Relaxed point defects in Sr2ZnGe2OSe6 (P-421m)

Each is one defect in a periodic cell, named by the atoms that it adds and removes. Nearby atoms may have rearranged, and its site needn't be the most stable one. Unless it was free, the lattice is the bulk crystal's, which may come from another functional.

As in place of one Se atom (AsGe8O4Se23Sr8Zn4, charge +1), loosely relaxed in r2SCAN+rVV10:
48
Lattice="0 9.7952 -6.4071 9.7952 0 -6.4071 -9.7952 0 -6.4071" pbc="T T T"
Se 1.704 9.304 -17.558
Sr -3.386 8.284 -16.011
Se -0.58 8.142 -14.473
Se 3.547 8.448 -14.511
O -0.021 4.919 -14.407
Ge -1.185 6.082 -13.583
Ge 1.126 3.772 -13.481
Zn -0.017 0.024 -12.811
Zn 4.875 4.918 -12.814
Ge -6.094 8.618 -12.201
Ge 3.686 8.59 -12.226
Se -1.701 0.575 -11.15
Se 5.389 3.194 -11.157
Se -0.946 5.836 -11.23
Se -5.409 6.616 -11.157
Se -4.336 3.203 -11.149
As 0.824 4.075 -11.147
Se 8.467 6.223 -11.079
Se 4.325 6.599 -11.149
Se 1.695 9.235 -11.146
Sr -8.257 6.433 -9.696
Sr -6.438 1.54 -9.568
Sr -1.675 3.244 -9.451
Sr 1.654 6.576 -9.451
Sr 3.427 1.473 -9.441
Sr -3.43 8.33 -9.447
Se -3.613 1.289 -8.079
Se 6.248 1.355 -8.101
Se 0.6 1.698 -8.056
Se -6.603 4.331 -8.057
Se 3.199 4.301 -8.058
Se -3.216 5.504 -8.056
Se 6.552 5.476 -8.066
Se -0.608 8.115 -8.053
Se 3.61 8.513 -8.079
O -0.015 4.911 -7.713
Ge 1.192 3.708 -6.965
Ge -1.219 6.116 -6.957
Zn 0.023 0.03 -6.386
Zn 4.867 4.877 -6.386
Ge -3.722 1.195 -5.795
Ge 6.102 1.21 -5.818
O 4.895 0.001 -5.077
O -4.903 0.004 -4.996
Se -1.719 0.513 -4.754
Se 1.317 3.581 -4.686
Sr -1.535 3.359 -3.29
Se 0.567 1.705 -1.649

As in place of one Se atom (AsGe8O4Se23Sr8Zn4, charge +3), loosely relaxed in r2SCAN+rVV10:
48
Lattice="0 9.7952 -6.4071 9.7952 0 -6.4071 -9.7952 0 -6.4071" pbc="T T T"
Se 1.732 9.313 -17.588
Sr -3.307 8.306 -15.943
O -0.096 4.76 -14.499
Se 3.605 8.486 -14.497
Se -0.512 8.008 -14.296
Ge 0.995 3.477 -13.742
Ge -1.196 5.916 -13.581
Zn 4.86 4.937 -12.687
Ge -6.044 8.597 -12.186
Ge 3.884 8.63 -12.231
O 5.267 9.746 -11.555
Se -1.311 1.206 -11.382
As 0.326 3.153 -11.391
O -4.859 9.774 -11.38
Se -0.737 5.308 -11.251
Se 5.362 3.155 -11.152
Se 1.885 9.33 -11.176
Se -4.34 3.266 -11.126
Se -5.372 6.605 -11.133
Se 4.356 6.637 -11.058
Se 8.532 6.421 -11.033
Sr -8.206 6.447 -9.662
Sr -6.374 1.588 -9.533
Sr 1.671 6.658 -9.468
Sr -3.447 8.424 -9.486
Sr 3.386 1.477 -9.402
Sr -1.868 3.365 -9.003
Se 6.256 1.468 -8.169
Se -3.637 1.222 -8.067
Se 0.536 1.694 -8.051
Se 3.099 4.337 -8.097
Se 6.514 5.465 -8.056
Se -0.651 8.074 -8.115
Se 3.631 8.535 -8.061
Se -6.7 4.298 -7.877
Se -3.343 5.721 -7.937
O -0.181 4.844 -7.63
Ge 1.134 3.704 -6.946
Ge -1.265 6.164 -6.889
Zn 0.236 9.739 -6.611
Zn 4.785 4.909 -6.411
Zn 0.106 0.035 -6.338
Ge 6.147 1.395 -5.911
Ge -3.694 1.166 -5.775
Se -1.67 0.546 -4.755
Se 1.349 3.633 -4.683
Sr -1.583 3.455 -3.446
Se 0.509 1.51 -2.035

As in place of one Se atom (AsGe8O4Se23Sr8Zn4, atomic moments summing to 0.5 μB), loosely relaxed in r2SCAN+rVV10:
48
Lattice="0 9.7952 -6.4071 9.7952 0 -6.4071 -9.7952 0 -6.4071" pbc="T T T"
Se 1.727 9.226 -17.596
Sr -3.354 8.256 -16.015
Se 3.536 8.537 -14.553
Se -0.606 8.061 -14.43
O -0.024 4.87 -14.111
Ge 1.205 3.69 -13.363
Ge -1.227 6.076 -13.355
Zn 0.007 0.011 -12.815
Zn 0.081 9.764 -12.798
Ge -6.077 8.587 -12.284
Ge 3.694 8.585 -12.26
Se -1.698 0.6 -11.187
Se -4.326 3.196 -11.196
Se 5.542 3.207 -11.213
Se -5.481 6.591 -11.186
Se 4.318 6.587 -11.177
Se 1.341 3.564 -11.078
Se 8.459 6.247 -11.07
Se -1.319 6.263 -11.07
Se 1.718 9.178 -11.124
Sr 3.437 1.541 -9.691
Sr -1.551 3.46 -9.726
Sr -6.408 1.535 -9.607
Sr -8.28 6.442 -9.63
Sr 1.535 6.38 -9.573
Sr -3.378 8.277 -9.611
Se -3.497 1.311 -8.157
Se 6.237 1.306 -8.168
Se 3.614 8.485 -8.167
As 0.417 1.654 -8.058
Se -6.601 4.328 -8.052
Se -3.215 5.511 -8.055
Se 6.57 5.466 -8.051
Se -0.59 8.12 -8.052
Se 3.144 4.187 -8.02
O -0.008 4.953 -7.697
Ge -1.223 6.135 -6.95
Ge 1.091 3.642 -6.926
Zn -4.899 4.905 -6.419
Zn 4.849 4.876 -6.432
Ge -3.635 1.196 -5.867
Ge 6.1 1.201 -5.879
O -4.867 0.002 -5.123
O 4.9 0 -5.112
Se -1.658 0.572 -4.758
Se 1.332 3.613 -4.631
Sr -1.491 3.376 -3.209
Se 0.615 1.689 -1.642

As in place of one Se atom (AsGe8O4Se23Sr8Zn4, charge +2, atomic moments summing to 0.5 μB), loosely relaxed in r2SCAN+rVV10:
48
Lattice="0 9.7952 -6.4071 9.7952 0 -6.4071 -9.7952 0 -6.4071" pbc="T T T"
Se 1.709 9.329 -17.556
O -0.011 4.909 -14.477
Se -0.574 8.144 -14.47
Se 3.526 8.442 -14.498
Ge -1.171 6.07 -13.651
Ge 1.162 3.736 -13.645
Zn -0.023 0.009 -12.792
Zn 4.89 4.925 -12.793
Ge -6.088 8.625 -12.186
Ge 3.675 8.588 -12.217
O 4.915 9.776 -11.483
As 0.879 4.01 -11.251
Se -0.799 5.695 -11.273
Se 5.366 3.19 -11.153
Se -5.404 6.62 -11.152
Se -1.676 0.651 -11.133
Se -4.322 3.217 -11.135
Se 8.451 6.24 -11.076
Se 4.247 6.574 -11.131
Se 1.68 9.221 -11.132
Sr -8.261 6.461 -9.741
Sr -6.43 1.532 -9.599
Sr 6.403 8.29 -9.632
Sr 3.447 1.452 -9.407
Sr -3.465 8.365 -9.437
Sr -1.737 3.231 -9.295
Sr 1.667 6.635 -9.296
Se -3.647 1.268 -8.061
Se 6.255 1.377 -8.087
Se 0.6 1.703 -8.063
Se 3.195 4.297 -8.064
Se -6.566 4.353 -8.09
Se 6.549 5.47 -8.062
Se 3.632 8.545 -8.064
Se -3.231 5.547 -8.049
Se -0.649 8.13 -8.048
O -0.021 4.917 -7.711
Ge 1.191 3.707 -6.959
Ge -1.227 6.125 -6.946
Zn 0.021 0.039 -6.377
Zn 4.857 4.878 -6.377
Ge -3.729 1.19 -5.778
Ge 6.104 1.221 -5.809
O -4.904 0.005 -4.966
Se -1.722 0.508 -4.749
Se 1.308 3.591 -4.686
Sr -1.563 3.364 -3.335
Se 0.545 1.668 -1.683

As in place of one Se atom (AsGe16O8Se47Sr16Zn8, charge -1), relaxed in r2SCAN+rVV10:
96
Lattice="-9.7952 -9.7952 0 9.7952 -9.7952 0 0 -9.7952 12.8141" pbc="T T T"
Ge -6.112 -11.003 0.537
Ge 3.693 -11.005 0.539
Ge -3.689 -8.586 0.537
Ge 6.108 -8.594 0.54
O -4.903 -9.792 1.283
O 4.888 -9.786 1.297
Se -1.695 -19.021 1.617
Se -4.295 -16.387 1.627
Se -5.495 -13 1.63
Se 4.326 -12.996 1.618
Se -8.119 -10.423 1.616
Se 1.691 -10.396 1.625
Se -1.689 -9.204 1.626
Se -4.272 -6.579 1.616
Se -1.362 -13.325 1.708
Se 1.328 -6.225 1.738
Se -1.318 -3.58 1.739
As 1.337 -16.035 1.819
Sr 3.341 -18.034 3.138
Sr -1.471 -16.205 3.136
Sr 1.513 -13.226 3.136
Sr -8.279 -13.174 3.19
Sr -3.389 -11.303 3.2
Sr 6.425 -11.322 3.204
Sr 3.389 -8.285 3.199
Sr -1.517 -6.42 3.187
Se -3.56 -18.268 4.654
Se -0.595 -11.496 4.747
Se -6.238 -11.103 4.655
Se 3.575 -11.132 4.653
Se -3.587 -8.457 4.655
Se -0.59 -21.281 4.776
Se 0.596 -17.902 4.791
Se -6.582 -15.292 4.759
Se 3.217 -15.285 4.79
Se -3.198 -14.099 4.752
Se 6.593 -14.104 4.774
Se 0.606 -8.107 4.757
O 0.004 -14.692 5.121
O 0.003 -4.9 5.093
Ge 1.212 -6.106 5.848
Ge 1.213 -15.898 5.864
Ge -1.205 -13.487 5.853
Ge 8.594 -13.489 5.856
Zn 0.012 -19.583 6.421
Zn -4.882 -14.688 6.396
Zn 4.901 -14.697 6.421
Zn -0.002 -9.811 6.388
Ge 3.687 -20.793 6.94
Ge -3.688 -18.385 6.938
Ge 6.106 -18.381 6.94
Ge 3.692 -11 6.937
O -4.893 -19.593 7.692
O 4.893 -19.583 7.695
Se -1.695 -18.995 8.045
Se -4.3 -16.388 8.031
Se -5.498 -12.997 8.031
Se 4.299 -12.993 8.042
Se 1.697 -10.384 8.029
Se -1.69 -9.201 8.029
Se -1.317 -23.17 8.141
Se 1.695 -20.2 8.057
Se 5.514 -16.387 8.053
Se -8.466 -16.02 8.127
Se -1.328 -13.364 8.14
Se 1.319 -16.009 8.156
Sr 1.518 -22.997 9.632
Sr -3.378 -21.11 9.611
Sr -6.42 -18.063 9.632
Sr 3.378 -18.064 9.609
Sr -1.525 -16.206 9.606
Sr 8.306 -16.212 9.634
Sr 1.512 -13.164 9.604
Sr -3.376 -11.318 9.619
Se -0.6 -21.275 11.149
Se -6.216 -20.924 11.063
Se 3.565 -20.905 11.066
Se -3.563 -18.273 11.064
Se 6.217 -18.258 11.067
Se -9.178 -17.879 11.136
Se -6.609 -15.304 11.132
Se -3.213 -23.888 11.158
Se 0.6 -17.894 11.176
Se 3.206 -15.279 11.177
Se -3.212 -14.1 11.181
Se -0.594 -11.483 11.177
O -0.007 -24.479 11.469
O -0.001 -14.69 11.514
Ge -1.194 -23.29 12.241
Ge 1.208 -15.894 12.266
Ge -1.214 -13.479 12.262
Ge 1.195 -25.68 12.383
Zn 0.02 -29.32 12.775
Zn -4.879 -24.483 12.809
Zn 4.827 -24.516 12.779
Zn -0.001 -19.607 12.798
